Relaxed structures: Ca3TiCAs2

In Ca3TiCAs2, every Ti atom was replaced by V, Zr, Nb or Hf. Each began in the structure of Ca3TiCAs2, and the atoms and the lattice relaxed within its symmetry.

Ca3TiCAs2 (P-6m2), unstable to distortion according to a learned potential, relaxed in PBE (Quantum ESPRESSO):
{"group": "P-6m2", "cell": {"a": 3.767, "c": 13.156}, "sites": [["As", "2g", 0, 0, 0.347], ["C", "1e", "2/3", "1/3", 0], ["Ca", "1d", "1/3", "2/3", 0.5], ["Ca", "2i", "2/3", "1/3", 0.2037], ["Ti", "1a", 0, 0, 0]]}
